Relaxed structures: Pnma P2O5(100) on Fm-3m CdO(100)

2 cells of P2O5(100) on 6 of CdO(100), with [010] along [001]; the film is strained by −0.5% and −3.7% in the plane and +1.8% along its normal. The learned potential PET-MAD placed the film on the substrate, for up to three pairs of terminations. DFT then relaxed up to 6 Å on each side of the interface, with the rest of the substrate held and the rest of the film rigid, and the same atoms of each slab alone.

The interface (60 Cd, 140 O and 32 P atoms), relaxed in r2SCAN+rVV10:
232
Lattice="3.3274 3.3274 0 -9.9822 9.9822 0 0 0 56" pbc="T T F"
O 0 3.326 6.622
O 3.327 3.326 6.622
Cd -1.663 4.989 6.629
Cd 1.665 4.989 6.629
O -3.328 6.654 6.622
O 0 6.654 6.622
Cd -4.99 8.317 6.629
Cd -1.663 8.317 6.629
O -6.655 9.981 6.622
O -3.328 9.981 6.622
Cd -8.318 11.644 6.629
Cd -4.99 11.644 6.629
O 1.66 1.662 8.965
Cd -0.003 3.325 8.953
Cd 3.325 3.325 8.953
O -1.668 4.989 8.965
O 1.66 4.989 8.965
Cd -3.33 6.652 8.953
Cd -0.003 6.652 8.953
O -4.995 8.317 8.965
O -1.668 8.317 8.965
Cd -6.657 9.98 8.953
Cd -3.33 9.98 8.953
O -4.995 11.644 8.965
O 0 0 11.293
Cd -1.664 1.664 11.293
Cd 1.664 1.664 11.293
O -3.327 3.327 11.293
O 0 3.327 11.293
Cd -4.991 4.991 11.293
Cd -1.664 4.991 11.293
O -6.655 6.655 11.293
O -3.327 6.655 11.293
Cd -8.318 8.319 11.293
Cd -4.991 8.319 11.293
O -6.655 9.982 11.293
Cd 0 0 13.646
O -1.664 1.664 13.646
O 1.664 1.664 13.646
Cd -3.327 3.327 13.646
Cd 0 3.327 13.646
O -4.991 4.991 13.646
O -1.664 4.991 13.646
Cd -6.655 6.655 13.646
Cd -3.327 6.655 13.646
O -8.318 8.319 13.646
O -4.991 8.319 13.646
Cd -6.655 9.982 13.646
O 0 0 15.999
Cd -1.664 1.664 15.999
Cd 1.664 1.664 15.999
O -3.327 3.327 15.999
O 0 3.327 15.999
Cd -4.991 4.991 15.999
Cd -1.664 4.991 15.999
O -6.655 6.655 15.999
O -3.327 6.655 15.999
Cd -8.318 8.319 15.999
Cd -4.991 8.319 15.999
O -6.655 9.982 15.999
Cd 0 0 18.352
O -1.664 1.664 18.352
O 1.664 1.664 18.352
Cd -3.327 3.327 18.352
Cd 0 3.327 18.352
O -4.991 4.991 18.352
O -1.664 4.991 18.352
Cd -6.655 6.655 18.352
Cd -3.327 6.655 18.352
O -8.318 8.319 18.352
O -4.991 8.319 18.352
Cd -6.655 9.982 18.352
O 0 0 20.704
Cd -1.664 1.664 20.704
Cd 1.664 1.664 20.704
O -3.327 3.327 20.704
O 0 3.327 20.704
Cd -4.991 4.991 20.704
Cd -1.664 4.991 20.704
O -6.655 6.655 20.704
O -3.327 6.655 20.704
Cd -8.318 8.319 20.704
Cd -4.991 8.319 20.704
O -6.655 9.982 20.704
Cd 0 0 23.057
O -1.664 1.664 23.057
O 1.664 1.664 23.057
Cd -3.327 3.327 23.057
Cd 0 3.327 23.057
O -4.991 4.991 23.057
O -1.664 4.991 23.057
Cd -6.655 6.655 23.057
Cd -3.327 6.655 23.057
O -8.318 8.319 23.057
O -4.991 8.319 23.057
Cd -6.655 9.982 23.057
Cd -1.66 1.661 25.396
Cd 1.675 1.675 25.387
O -0.005 3.333 25.391
Cd -1.668 4.985 25.404
O -3.336 6.635 25.386
O -0.001 6.645 25.386
Cd -8.312 8.323 25.404
Cd -4.988 8.315 25.396
Cd -1.675 8.307 25.387
O -9.963 9.991 25.387
O -6.645 9.983 25.386
O -3.333 9.987 25.391
Cd 0.018 0.02 27.719
O -1.673 1.673 27.734
Cd 0.005 3.32 27.72
Cd -6.648 6.65 27.72
Cd -3.347 6.637 27.718
Cd -0.006 6.638 27.703
O -5 8.328 27.734
O -1.694 8.271 27.695
Cd -6.638 9.988 27.703
O -8.271 11.676 27.696
O -1.667 4.968 27.776
O -8.296 8.322 27.775
O 0.504 0.723 30.133
O -4.054 6.153 30.13
P -3.808 5.439 31.353
O -0.883 7.238 31.428
P -8.764 10.46 31.356
O -7.236 10.865 31.428
O -6.192 7.781 31.749
O -1.126 2.858 31.753
O -2.306 5.327 31.821
O -8.65 8.958 31.824
P -1.44 6.353 32.631
P -6.354 11.424 32.633
O 0.61 1.166 32.654
O -4.496 6.046 32.652
P -0.502 2.252 32.904
P -5.586 7.155 32.899
O -0.228 5.425 33.003
O -5.429 10.209 33.001
O -2.093 7.078 33.696
O -7.075 12.08 33.699
O -1.398 1.488 33.945
O 0.252 3.175 33.922
O -4.827 8.052 33.944
O -3.183 9.725 33.913
P 0.407 4.691 34.245
P -4.698 9.575 34.244
O -2.549 4.228 34.569
O -7.569 9.188 34.569
O -0.004 5.044 35.594
O -5.054 9.982 35.593
P -2.909 4.583 35.932
P -7.902 9.571 35.932
O -4.419 4.455 36.305
O -2.74 6.099 36.26
O -9.41 9.446 36.305
O -7.731 11.09 36.26
O -0.422 2.058 36.462
O -5.414 7.05 36.462
O -2.192 3.859 37.123
O -7.183 8.851 37.123
P -1.948 6.941 37.31
P -6.939 11.932 37.31
P -1.109 2.781 37.504
P -6.101 7.772 37.504
O 1.965 3.032 37.691
O -3.026 8.023 37.691
O -1.259 6.217 38.348
O -6.25 11.208 38.348
O -0.253 3.627 38.505
O -5.244 8.618 38.505
O -1.899 1.941 38.556
O -6.89 6.933 38.556
P 1.254 3.754 38.882
P -3.737 8.745 38.882
O 0.828 0.828 39.179
O -4.163 5.819 39.179
O 1.596 3.395 40.248
O -3.395 8.386 40.248
P -3.822 5.452 40.543
P -8.813 10.443 40.543
O -2.313 5.577 40.914
O -0.672 7.264 40.86
O -7.304 10.568 40.914
O -5.663 12.255 40.86
O -1.308 2.985 41.064
O -6.299 7.976 41.064
O 0.46 1.186 41.735
O -4.532 6.177 41.735
P -1.46 6.424 41.915
P -6.451 11.415 41.915
P -0.622 2.265 42.108
P -5.613 7.257 42.108
O -0.376 5.346 42.29
O -5.368 10.337 42.29
O -2.144 7.147 42.958
O -7.135 12.138 42.958
O 1.848 4.745 43.108
O -3.143 9.737 43.108
O 0.165 3.104 43.163
O -4.826 8.095 43.163
P 0.339 4.623 43.483
P -4.652 9.614 43.483
O -2.545 4.249 43.825
O -7.536 9.24 43.825
O -0.006 5.005 44.842
O -4.997 9.996 44.842
P -2.957 4.588 45.177
P -7.948 9.579 45.177
O -1.15 7.736 45.449
O -6.141 12.727 45.449
O -2.845 6.098 45.557
O -7.836 11.089 45.557
O -0.472 2.156 45.716
O -5.463 7.147 45.716
O -2.303 3.852 46.402
O -7.294 8.843 46.402
P -2.026 7.014 46.537
P -7.017 12.005 46.537
P -1.12 2.889 46.778
O 1.917 3.155 46.83
P -6.111 7.88 46.778
O -3.075 8.146 46.83
O -0.255 3.878 47.635
O -5.246 8.869 47.635
O -1.376 6.405 47.671
O -6.367 11.397 47.671
O -1.717 2.018 47.957
O -6.708 7.01 47.957
P 1.249 3.815 48.113
P -3.742 8.806 48.113
O 1.519 3.228 49.396
O -3.472 8.219 49.396

The strained slab of Pnma P2O5(100) alone (80 O and 32 P atoms), relaxed in r2SCAN+rVV10:
112
Lattice="3.3274 3.3274 0 -9.9822 9.9822 0 0 0 33.6" pbc="T T F"
O 0.649 0.76 7.118
O -4.087 6.004 7.116
P -3.831 5.405 8.397
P -8.733 10.487 8.398
O -0.879 7.204 8.542
O -7.206 10.866 8.542
O -1.165 2.87 8.841
O -6.199 7.817 8.839
O -2.332 5.336 8.888
O -8.662 8.987 8.889
O 0.596 1.189 9.68
O -4.516 6.058 9.678
P -1.467 6.337 9.73
P -6.337 11.451 9.73
P -0.524 2.25 9.974
P -5.58 7.175 9.971
O -0.264 5.397 10.107
O -5.401 10.244 10.106
O -2.116 7.069 10.792
O -7.067 12.102 10.793
O -1.412 1.456 11.001
O 0.222 3.156 11.015
O -4.789 8.063 11
O -3.159 9.755 11.01
P 0.396 4.67 11.335
P -4.673 9.583 11.333
O -2.556 4.231 11.658
O -7.57 9.196 11.659
O 0.012 5.036 12.689
O -5.04 9.964 12.688
P -2.916 4.593 13.019
P -7.909 9.582 13.019
O -2.747 6.11 13.348
O -7.738 11.101 13.348
O -4.427 4.466 13.393
O -9.418 9.457 13.393
O -0.43 2.069 13.55
O -5.421 7.06 13.55
O -2.199 3.87 14.211
O -7.191 8.861 14.211
P -1.956 6.952 14.397
P -6.947 11.943 14.397
P -1.117 2.792 14.592
P -6.108 7.783 14.592
O 1.957 3.042 14.779
O -3.034 8.033 14.779
O -1.267 6.228 15.436
O -6.258 11.219 15.436
O -1.907 1.952 15.643
O -0.261 3.637 15.593
O -6.898 6.943 15.643
O -5.252 8.628 15.593
P 1.246 3.764 15.97
P -3.745 8.755 15.97
O 0.82 0.839 16.267
O -4.171 5.83 16.267
O 1.588 3.406 17.336
O -3.403 8.397 17.336
P -3.83 5.462 17.631
P -8.821 10.453 17.631
O -0.68 7.275 17.948
O -5.671 12.266 17.948
O -2.321 5.587 18.002
O -7.312 10.578 18.002
O -1.316 2.996 18.152
O -6.307 7.987 18.152
O 0.452 1.196 18.823
O -4.539 6.187 18.823
P -1.467 6.435 19.003
P -6.458 11.426 19.003
P -0.63 2.276 19.196
P -5.621 7.267 19.196
O -0.384 5.356 19.378
O -5.375 10.347 19.378
O -2.152 7.157 20.045
O -7.143 12.148 20.045
O 1.841 4.756 20.196
O -3.15 9.747 20.196
O 0.158 3.115 20.25
O -4.833 8.106 20.25
P 0.332 4.634 20.57
P -4.66 9.625 20.57
O -2.553 4.26 20.912
O -7.544 9.251 20.912
O -0.013 5.015 21.93
O -5.005 10.006 21.93
P -2.965 4.599 22.265
P -7.956 9.59 22.265
O -1.158 7.747 22.537
O -6.149 12.738 22.537
O -2.852 6.108 22.645
O -7.843 11.099 22.645
O -0.48 2.166 22.804
O -5.471 7.157 22.804
O -2.311 3.862 23.49
O -7.302 8.854 23.49
P -2.033 7.025 23.625
P -7.024 12.016 23.625
P -1.127 2.9 23.866
O 1.909 3.165 23.918
P -6.118 7.891 23.866
O -3.082 8.156 23.918
O -0.262 3.889 24.723
O -5.254 8.88 24.723
O -1.384 6.416 24.759
O -6.375 11.407 24.759
O -1.724 2.029 25.045
O -6.715 7.02 25.045
P 1.241 3.825 25.2
P -3.75 8.816 25.2
O 1.511 3.238 26.484
O -3.48 8.229 26.484
